Relaxed crystal structures

LiCu2AlS4 (I-4), relaxed in r2SCAN:
{"group": "I-4", "cell": {"a": 5.266, "c": 10.725}, "sites": [["Cu", "2a", 0, 0, 0], ["Cu", "2c", 0, 0.5, 0.25], ["Li", "2d", 0, 0.5, 0.75], ["Al", "2b", 0, 0, 0.5], ["S", "8g", 0.2402, 0.2613, 0.1201]]}

LiCu2S2 (I-42d), relaxed in r2SCAN:
{"group": "I-42d", "cell": {"a": 5.359, "c": 10.704}, "sites": [["Li", "4a", 0, 0, 0], ["Cu", "8c", 0, 0, 0.2512], ["S", "8d", 0.2553, 0.25, 0.125]]}

Li2Cu5S5 (C2), relaxed in r2SCAN:
{"group": "C2", "cell": {"a": 11.894, "b": 5.33, "c": 8.42, "beta": 135.13}, "sites": [["Li", "4c", 0.3993, 0, 0.2], ["Cu", "2a", 0, 0.4883, 0], ["Cu", "4c", 0.4052, 0.5034, 0.2047], ["Cu", "4c", 0.7949, 0.498, 0.4007], ["S", "2b", 0, 0.7541, 0.5], ["S", "4c", 0.8978, 0.248, 0.699], ["S", "4c", 0.3019, 0.2489, 0.8973]]}

Li2Cu5S5 (C2), relaxed in PBEsol:
{"group": "C2", "cell": {"a": 11.77, "b": 5.272, "c": 8.337, "beta": 134.96}, "sites": [["Li", "4c", 0.3997, 0, 0.2001], ["Cu", "2a", 0, 0.4867, 0], ["Cu", "4c", 0.4031, 0.5031, 0.2013], ["Cu", "4c", 0.7982, 0.4982, 0.4034], ["S", "2b", 0, 0.7581, 0.5], ["S", "4c", 0.8969, 0.2457, 0.6986], ["S", "4c", 0.3022, 0.2486, 0.8957]]}

Li2Cu5S5 (R-3m), relaxed in r2SCAN:
{"group": "R-3m", "cell": {"a": 3.778, "c": 90.977}, "sites": [["Li", "6c", 0, 0, 0.3991], ["Li", "6c", 0, 0, 0.4658], ["Cu", "6c", 0, 0, 0.6863], ["Cu", "6c", 0, 0, 0.0447], ["Cu", "6c", 0, 0, 0.7556], ["Cu", "6c", 0, 0, 0.1076], ["Cu", "6c", 0, 0, 0.824], ["S", "6c", 0, 0, 0.0117], ["S", "6c", 0, 0, 0.712], ["S", "6c", 0, 0, 0.0809], ["S", "6c", 0, 0, 0.7817], ["S", "6c", 0, 0, 0.1497]]}

Li2Cu5S5 (P63/mmc), relaxed in r2SCAN:
{"group": "P6_3/mmc", "cell": {"a": 3.747, "c": 31.453}, "sites": [["Li", "4e", 0, 0, 0.1023], ["Cu", "4f", "1/3", "2/3", 0.0272], ["Cu", "4f", "1/3", "2/3", 0.8263], ["Cu", "2c", "1/3", "2/3", 0.25], ["S", "4f", "1/3", "2/3", 0.9506], ["S", "4f", "1/3", "2/3", 0.1513], ["S", "2d", "1/3", "2/3", 0.75]]}

Li2Cu5S5 (R3m), relaxed in r2SCAN:
{"group": "R3m", "cell": {"a": 3.739, "c": 46.69}, "sites": [["Li", "3a", 0, 0, 0.1654], ["Li", "3a", 0, 0, 0.3012], ["Cu", "3a", 0, 0, 0.6821], ["Cu", "3a", 0, 0, 0.4122], ["Cu", "3a", 0, 0, 0.7831], ["Cu", "3a", 0, 0, 0.5471], ["Cu", "3a", 0, 0, 0.917], ["S", "3a", 0, 0, 0.001], ["S", "3a", 0, 0, 0.7311], ["S", "3a", 0, 0, 0.4636], ["S", "3a", 0, 0, 0.8649], ["S", "3a", 0, 0, 0.5986]]}

Cu3GaS4 (Amm2), relaxed in r2SCAN:
{"group": "Amm2", "cell": {"a": 3.692, "b": 7.406, "c": 10.498}, "sites": [["Cu", "2a", 0, 0, 0], ["Cu", "4e", 0.5, 0.2396, 0.2447], ["Ga", "2a", 0, 0, 0.4887], ["S", "2b", 0.5, 0, 0.1185], ["S", "2b", 0.5, 0, 0.6217], ["S", "4d", 0, 0.2456, 0.8681]]}

Cu3GaS4 (P3m1), relaxed in r2SCAN:
{"group": "P3m1", "cell": {"a": 3.811, "c": 11.347}, "sites": [["S", "1a", 0, 0, 0], ["Cu", "1b", "1/3", "2/3", 0.0523], ["S", "1b", "1/3", "2/3", 0.2566], ["Ga", "1c", "2/3", "1/3", 0.3393], ["S", "1c", "2/3", "1/3", 0.5382], ["Cu", "1a", 0, 0, 0.5719], ["Cu", "1c", "2/3", "1/3", 0.7631], ["S", "1a", 0, 0, 0.8062]]}

Cu3GaS4 (P2221), relaxed in r2SCAN:
{"group": "P222_1", "cell": {"a": 5.281, "b": 10.407, "c": 5.218}, "sites": [["Ga", "2c", 0, 0.1318, 0.25], ["Cu", "2d", 0.5, 0.873, 0.25], ["Cu", "2d", 0.5, 0.3801, 0.25], ["Cu", "2c", 0, 0.6208, 0.25], ["S", "2a", 0.2516, 0, 0], ["S", "2b", 0.2491, 0.5, 0], ["S", "4e", 0.7463, 0.2544, -0.0022]]}
